Relaxed structures from a DFT study of perovskite PbTiO3; (001) film at +1% biaxial strain

They can include metastable forms, forms that only their symmetry keeps from distorting, and reference structures, such as a clean host or a free molecule. Many lattices were held, and may come from another functional. Learned potentials proposed many of the starting structures, and made any amorphous part.

A crystal, started in the perovskite structure (PbTiO3), relaxed in PBEsol while clamped as a (001) film:
{"group": "Amm2", "cell": {"a": 3.854, "b": 5.7, "c": 5.7}, "sites": [["O", "2b", 0.5, 0, 0.5309], ["O", "4d", 0, 0.2488, 0.7737], ["Pb", "2b", 0.5, 0, 0.955], ["Ti", "2a", 0, 0, 0.4756]]}

A crystal, started in the perovskite structure (PbTiO3), relaxed in r2SCAN+rVV10 while clamped as a (001) film:
{"group": "Amm2", "cell": {"a": 3.867, "b": 5.694, "c": 5.694}, "sites": [["O", "2b", 0.5, 0, 0.5303], ["O", "4d", 0, 0.2488, 0.7735], ["Pb", "2b", 0.5, 0, 0.9557], ["Ti", "2a", 0, 0, 0.4761]]}

A crystal, started in the perovskite structure (PbTiO3), relaxed in LDA while clamped as a (001) film:
{"group": "Amm2", "cell": {"a": 3.843, "b": 5.603, "c": 5.603}, "sites": [["O", "2b", 0.5, 0, 0.528], ["O", "4d", 0, 0.2467, 0.7711], ["Pb", "2b", 0.5, 0, 0.9597], ["Ti", "2a", 0, 0, 0.4793]]}
